Relaxed structures: AgIn with Al on 2 of 10 In sites

The cell and atoms relaxed within their starting symmetry. The learned potential PET-MAD chose the sites of any additives.

The crystal (Ag10Al2In8), relaxed in r2SCAN:
{"group": "P-1", "cell": {"a": 6.984, "b": 7.789, "c": 7.82, "alpha": 75.76, "beta": 80.07, "gamma": 82.16}, "sites": [["Ag", "2i", 0.0831, 0.227, 0.1419], ["Ag", "2i", 0.1654, 0.71, 0.3157], ["Ag", "2i", 0.2109, 0.3086, 0.4415], ["Ag", "2i", 0.3762, 0.7256, 0.7517], ["Ag", "2i", 0.4865, 0.2032, 0.9539], ["Al", "2i", 0.3118, 0.4996, 0.0884], ["In", "1b", 0, 0, 0.5], ["In", "1h", 0.5, 0.5, 0.5], ["In", "2i", 0.1298, 0.455, 0.7715], ["In", "2i", 0.1687, 0.0402, 0.8561], ["In", "2i", 0.422, 0.9498, 0.3531]]}
